Relaxed structures: Ccce AuSn4(010) on C2/m Pt3Si(110)

3 cells of AuSn4(010) on 5 of Pt3Si(110), with [101] along [1-1-2]; the film is strained by +1.9% and −0.3% in the plane and −0.9% along its normal. The learned potential PET-MAD placed the film on the substrate, for up to three pairs of terminations. DFT then relaxed up to 6 Å on each side of the interface, with the rest of the substrate held and the rest of the film rigid, and the same atoms of each slab alone.

The interface (12 Au, 90 Pt, 30 Si and 48 Sn atoms), relaxed in r2SCAN+rVV10:
180
Lattice="-8.0037 4.8232 0 -10.9049 -9.6463 0 0 0 38.4" pbc="T T F"
Pt -10.534 -8.344 7.62
Pt -13.155 -3.521 7.62
Pt -7.772 -3.521 7.62
Pt -10.394 1.302 7.62
Pt -5.011 1.302 7.62
Pt -13.267 -7.675 7.798
Si -17.5 -5.594 7.802
Si -12.117 -5.594 7.802
Si -6.735 -5.594 7.802
Pt -15.888 -2.852 7.798
Pt -10.506 -2.852 7.798
Pt -5.123 -2.852 7.798
Si -9.356 -0.771 7.802
Si -3.973 -0.771 7.802
Pt -7.745 1.971 7.798
Pt -15.146 -5.549 7.862
Pt -9.764 -5.549 7.862
Pt -12.385 -0.726 7.862
Pt -7.003 -0.726 7.862
Pt -1.62 -0.726 7.862
Si -14.472 -7.009 9.748
Si -9.09 -7.009 9.748
Si -11.711 -2.186 9.748
Si -6.329 -2.186 9.748
Si -8.95 2.638 9.748
Pt -11.418 -6.957 9.866
Pt -14.039 -2.134 9.866
Pt -8.657 -2.134 9.866
Pt -3.274 -2.134 9.866
Pt -5.895 2.689 9.866
Pt -18.727 -4.885 9.953
Pt -13.345 -4.885 9.953
Pt -7.963 -4.885 9.953
Pt -10.584 -0.062 9.953
Pt -5.201 -0.062 9.953
Pt -16.024 -4.27 10.328
Pt -10.642 -4.269 10.328
Pt -5.26 -4.269 10.328
Pt -7.881 0.554 10.328
Pt -2.498 0.554 10.328
Pt -13.395 -6.774 11.97
Pt -8.012 -6.774 11.97
Pt -10.633 -1.951 11.97
Pt -5.251 -1.951 11.97
Pt -7.872 2.872 11.97
Pt -16.077 -6.19 12.385
Pt -10.695 -6.189 12.385
Pt -17.959 -4.039 12.436
Si -14.92 -4.048 12.449
Pt -12.576 -4.039 12.436
Si -9.538 -4.048 12.449
Pt -7.194 -4.039 12.436
Pt -13.316 -1.366 12.385
Pt -7.934 -1.366 12.385
Pt -2.551 -1.366 12.385
Si -12.159 0.775 12.449
Pt -9.815 0.784 12.436
Si -6.777 0.775 12.449
Pt -4.433 0.784 12.436
Si -1.394 0.775 12.449
Si -17.234 -5.439 14.391
Pt -14.196 -5.448 14.404
Si -11.852 -5.439 14.391
Pt -8.813 -5.448 14.404
Si -6.469 -5.439 14.391
Pt -11.435 -0.624 14.404
Si -9.091 -0.616 14.391
Pt -6.052 -0.624 14.404
Si -3.708 -0.616 14.391
Pt -8.674 4.199 14.404
Pt -16.077 -3.297 14.455
Pt -10.695 -3.297 14.455
Pt -5.313 -3.297 14.455
Pt -7.934 1.526 14.455
Pt -2.551 1.526 14.455
Pt -10.767 -7.531 14.862
Pt -13.37 -2.686 14.887
Pt -7.998 -2.69 14.893
Pt -10.601 2.122 14.869
Pt -5.233 2.133 14.863
Pt -16.134 -5.237 16.582
Pt -10.747 -5.223 16.552
Pt -13.384 -0.385 16.617
Pt -7.982 -0.392 16.585
Pt -2.602 -0.391 16.569
Pt -10.833 -9.453 16.893
Pt -13.413 -4.635 16.88
Pt -8.042 -4.639 16.907
Pt -4.632 -2.449 16.887
Pt -10.654 0.188 16.881
Pt -5.245 0.22 16.858
Pt -12.754 -7.313 16.998
Si -9.701 -7.314 17.027
Pt -15.38 -2.475 16.97
Pt -10.002 -2.499 16.994
Pt -7.246 2.344 16.972
Si -12.349 -2.464 17.125
Si -6.963 -2.503 17.129
Si -9.577 2.333 17.111
Si -4.169 2.341 17.095
Si -14.787 -4.01 18.747
Si -6.615 0.772 18.71
Si -12.012 0.958 18.705
Si -9.248 -4.002 18.849
Si -12.052 -8.718 18.895
Pt -17.098 -3.988 18.992
Pt -11.584 -3.93 19.011
Pt -10.945 -6.621 19.083
Pt -8.252 -1.842 19.125
Pt -2.833 -1.829 19.125
Pt -8.923 0.882 19.143
Pt -3.472 0.875 19.084
Pt -5.479 2.903 19.134
Pt -6.309 -4.063 19.193
Pt -13.63 -1.958 19.201
Pt -5.513 -1.23 19.285
Pt -13.63 -5.93 19.441
Pt -10.94 -1.076 19.366
Pt -8.135 3.677 19.372
Pt -8.275 -6.022 19.524
Sn -12.918 -4.103 21.349
Sn -6.793 -2.389 21.379
Sn -12.7 -0.206 21.353
Sn -6.972 1.821 21.356
Sn -10.439 1.874 21.548
Sn -15.214 -6.304 21.612
Sn -16.729 -3.668 21.594
Sn -10.311 -2.468 21.567
Sn -4.409 -0.346 21.554
Sn -11.099 -6.578 21.77
Au -2.394 1.419 21.84
Sn -8.474 -4.862 21.939
Au -8.645 -0.303 21.866
Sn -8.449 4.359 21.921
Au -14.573 -2.052 22.035
Sn -11.867 -2 24.397
Sn -13.38 -4.74 24.485
Sn -7.072 -3.149 24.52
Sn -5.519 -0.466 24.463
Sn -9.082 -0.207 24.547
Sn -11.768 1.452 24.521
Sn -10.142 -8.448 24.614
Sn -10.053 -4.978 24.632
Sn -15.362 -1.761 24.638
Sn -2.767 1.482 24.59
Sn -5.373 3.037 24.606
Sn -8.829 3.234 24.679
Au -11.808 -6.631 26.133
Au -15.808 -4.217 26.126
Au -9.505 -2.609 26.126
Au -3.203 -1.002 26.126
Au -13.509 -0.2 26.133
Au -7.206 1.407 26.133
Sn -9.396 -7.142 27.62
Sn -14.205 -6.097 27.632
Sn -7.902 -4.49 27.632
Sn -11.097 -0.711 27.62
Sn -4.794 0.897 27.62
Sn -9.603 1.941 27.632
Sn -11.346 -4.214 27.673
Sn -13.959 -2.612 27.666
Sn -5.043 -2.606 27.673
Sn -7.656 -1.005 27.666
Sn -1.353 0.603 27.666
Sn -6.744 3.825 27.673
Sn -9.666 -7.566 30.509
Sn -13.952 -5.703 30.533
Sn -10.426 -4.796 30.478
Sn -7.649 -4.095 30.533
Sn -4.124 -3.188 30.478
Sn -14.891 -2.041 30.465
Sn -11.367 -1.135 30.509
Sn -8.588 -0.434 30.465
Sn -5.064 0.472 30.509
Sn -2.285 1.174 30.465
Sn -9.35 2.336 30.533
Sn -5.824 3.243 30.478
Au -12.659 -3.417 30.867
Au -6.356 -1.809 30.867
Au -8.057 4.622 30.867

The strained slab of Ccce AuSn4(010) alone (12 Au and 48 Sn atoms), relaxed in r2SCAN+rVV10:
60
Lattice="-8.0037 4.8232 0 -10.9049 -9.6463 0 0 0 23.04" pbc="T T F"
Au -11.737 -6.634 6.771
Au -13.438 -0.203 6.771
Au -7.135 1.404 6.771
Sn -9.49 -8.015 7.165
Sn -16.754 -5.971 7.199
Sn -13.985 -5.254 7.167
Sn -10.451 -4.364 7.199
Sn -7.682 -3.647 7.167
Sn -4.148 -2.756 7.199
Sn -14.724 -2.473 7.196
Sn -11.191 -1.584 7.165
Sn -8.422 -0.866 7.196
Sn -4.888 0.024 7.165
Sn -2.119 0.742 7.196
Sn -9.383 2.784 7.167
Sn -10.127 -8.526 10.006
Sn -9.893 -5.014 10.031
Sn -13.343 -4.729 10.005
Sn -7.04 -3.121 10.004
Sn -11.827 -2.095 10.005
Sn -15.28 -1.81 10.026
Sn -5.525 -0.488 10.005
Sn -8.977 -0.202 10.026
Sn -11.594 1.417 10.031
Sn -2.675 1.406 10.026
Sn -5.29 3.025 10.031
Sn -8.741 3.31 10.005
Au -11.737 -6.63 11.541
Au -15.738 -4.216 11.535
Au -9.435 -2.608 11.535
Au -3.132 -1 11.535
Au -13.438 -0.199 11.541
Au -7.135 1.409 11.541
Sn -9.325 -7.141 13.029
Sn -14.134 -6.096 13.041
Sn -7.831 -4.489 13.041
Sn -11.026 -0.71 13.029
Sn -4.723 0.898 13.029
Sn -9.532 1.942 13.041
Sn -11.276 -4.213 13.082
Sn -13.888 -2.611 13.075
Sn -4.973 -2.605 13.082
Sn -7.585 -1.004 13.075
Sn -1.282 0.604 13.075
Sn -6.674 3.826 13.082
Sn -9.595 -7.565 15.918
Sn -13.881 -5.702 15.942
Sn -10.356 -4.795 15.887
Sn -7.578 -4.094 15.942
Sn -4.053 -3.187 15.887
Sn -14.82 -2.04 15.874
Sn -11.296 -1.134 15.918
Sn -8.517 -0.432 15.874
Sn -4.993 0.473 15.918
Sn -2.215 1.175 15.874
Sn -9.279 2.337 15.942
Sn -5.754 3.244 15.887
Au -12.589 -3.416 16.276
Au -6.286 -1.808 16.276
Au -7.987 4.623 16.276

The interface (12 Au, 90 Pt, 30 Si and 48 Sn atoms), relaxed in r2SCAN+rVV10:
180
Lattice="-8.0037 4.8232 0 -10.9049 -9.6463 0 0 0 38.4" pbc="T T F"
Si -14.689 -7 7.631
Pt -11.602 -7.021 7.631
Si -9.307 -7 7.631
Pt -14.224 -2.197 7.631
Si -11.928 -2.177 7.631
Pt -8.841 -2.197 7.631
Si -6.546 -2.176 7.631
Pt -3.459 -2.197 7.631
Si -9.167 2.647 7.631
Pt -6.08 2.626 7.631
Pt -13.606 -4.898 7.785
Pt -8.224 -4.898 7.785
Pt -10.845 -0.074 7.785
Pt -5.463 -0.074 7.785
Pt -8.084 4.749 7.785
Pt -16.287 -4.3 7.866
Pt -10.905 -4.3 7.866
Pt -5.522 -4.3 7.866
Pt -8.144 0.523 7.866
Pt -2.761 0.523 7.866
Pt -13.409 -6.845 9.745
Pt -8.027 -6.845 9.745
Pt -10.648 -2.022 9.745
Pt -5.265 -2.022 9.745
Pt -7.886 2.802 9.745
Si -14.912 -4.108 9.853
Si -9.529 -4.108 9.853
Si -12.15 0.715 9.853
Si -6.768 0.715 9.853
Si -1.385 0.715 9.853
Pt -16.116 -6.146 10.112
Pt -10.733 -6.146 10.112
Pt -13.354 -1.322 10.112
Pt -7.972 -1.322 10.112
Pt -2.59 -1.322 10.112
Pt -9.983 -8.825 10.212
Pt -12.604 -4.002 10.212
Pt -7.222 -4.002 10.212
Pt -9.843 0.821 10.212
Pt -4.461 0.821 10.212
Si -17.234 -5.439 12.09
Pt -14.196 -5.448 12.103
Si -11.852 -5.439 12.09
Pt -8.813 -5.448 12.103
Si -6.469 -5.439 12.09
Pt -11.435 -0.624 12.103
Si -9.091 -0.616 12.09
Pt -6.052 -0.624 12.103
Si -3.708 -0.616 12.09
Pt -8.674 4.199 12.103
Pt -16.077 -3.297 12.154
Pt -10.695 -3.297 12.154
Pt -5.313 -3.297 12.154
Pt -7.934 1.526 12.154
Pt -2.551 1.526 12.154
Pt -10.765 -7.548 12.564
Pt -13.386 -2.725 12.564
Pt -8.004 -2.725 12.564
Pt -10.625 2.098 12.564
Pt -5.242 2.098 12.564
Pt -16.147 -5.207 14.24
Pt -10.765 -5.207 14.24
Pt -13.386 -0.384 14.24
Pt -8.004 -0.384 14.24
Pt -2.621 -0.384 14.24
Pt -10.829 -9.416 14.623
Si -9.63 -7.282 14.638
Pt -8.089 -4.596 14.636
Si -12.222 -2.482 14.593
Si -6.859 -2.478 14.603
Pt -10.694 0.243 14.617
Pt -5.309 0.239 14.646
Si -9.473 2.356 14.607
Pt -12.717 -7.294 14.697
Pt -13.465 -4.603 14.661
Pt -15.305 -2.469 14.68
Pt -9.901 -2.471 14.694
Pt -4.537 -2.463 14.708
Pt -7.152 2.338 14.725
Si -4.14 2.35 14.669
Pt -16.915 -3.867 16.581
Pt -6.204 -3.874 16.569
Pt -11.513 -3.838 16.573
Pt -8.798 0.941 16.613
Si -11.959 -8.651 16.667
Pt -10.842 -6.529 16.728
Si -14.581 -3.837 16.735
Pt -8.069 -1.779 16.744
Pt -13.453 -1.728 16.714
Si -11.858 1.006 16.731
Pt -3.391 0.994 16.668
Pt -2.687 -1.728 16.763
Si -6.457 1.022 16.811
Pt -5.308 3.098 16.817
Si -9.189 -3.86 16.86
Pt -8.17 -5.981 17.016
Pt -10.829 -1.108 16.979
Pt -5.45 -1.107 17.018
Pt -8.066 3.679 17.016
Pt -13.579 -5.944 17.117
Si -9.261 -0.769 18.691
Pt -10.578 -8.492 18.768
Pt -13.11 -3.658 18.799
Si -3.878 -1.021 18.822
Si -14.614 -1.058 18.854
Si -6.663 3.836 18.899
Si -12.094 -5.808 18.956
Pt -7.772 -3.843 18.987
Pt -5.108 -3.089 18.995
Pt -5.051 1.023 18.956
Pt -10.449 1.223 18.964
Pt -15.866 -3.074 19.115
Pt -10.414 -2.944 19.09
Pt -7.753 1.736 19.121
Pt -13.253 -7.837 19.252
Pt -9.815 -5.822 19.314
Pt -7.074 -1.161 19.381
Pt -12.356 -0.972 19.365
Pt -1.653 -0.984 19.472
Pt -15.371 -5.913 19.567
Sn -14.202 -4.068 21.2
Sn -11.403 -8.612 21.277
Sn -8.832 -2.122 21.263
Sn -6.527 0.517 21.338
Sn -10.712 -4.412 21.457
Sn -5.342 -2.454 21.542
Sn -10.53 0.411 21.504
Sn -3.867 1.785 21.519
Sn -8.563 -6.832 21.563
Au -7.265 -4.385 21.835
Sn -13.181 -1.361 21.842
Sn -2.788 -1.04 21.917
Au -8.39 2.408 21.895
Sn -16.908 -5.647 21.998
Au -12.665 -6.223 22.189
Sn -16.128 -3.748 24.432
Sn -9.751 -2.074 24.444
Sn -6.881 -0.387 24.385
Sn -11.494 -8.225 24.462
Sn -9.94 -5.531 24.461
Sn -7.154 -3.773 24.548
Sn -11.603 0.781 24.511
Sn -13.477 -5.361 24.639
Sn -5.368 2.346 24.577
Sn -8.815 2.65 24.599
Sn -13.094 -1.843 24.737
Sn -3.404 -0.575 24.765
Au -13.873 -7.803 26.105
Au -7.571 -6.196 26.105
Au -17.877 -5.394 26.111
Au -11.574 -3.787 26.111
Au -5.271 -2.179 26.111
Au -9.271 0.235 26.105
Sn -12.024 -6.199 27.645
Sn -15.465 -5.905 27.599
Sn -5.721 -4.591 27.645
Sn -9.162 -4.297 27.599
Sn -13.97 -3.253 27.611
Sn -7.668 -1.645 27.611
Sn -1.365 -0.037 27.611
Sn -7.422 1.84 27.645
Sn -10.863 2.134 27.599
Sn -9.411 -7.8 27.652
Sn -11.112 -1.369 27.652
Sn -4.809 0.239 27.652
Sn -12.956 -5.628 30.444
Sn -6.653 -4.02 30.444
Sn -8.354 2.411 30.444
Sn -15.735 -6.329 30.487
Sn -9.432 -4.722 30.487
Sn -16.495 -3.559 30.456
Sn -13.717 -2.858 30.512
Sn -10.192 -1.951 30.456
Sn -7.415 -1.251 30.512
Sn -3.889 -0.344 30.456
Sn -1.112 0.357 30.512
Sn -11.133 1.709 30.487
Au -10.724 -7.003 30.846
Au -12.425 -0.572 30.846
Au -6.122 1.035 30.846
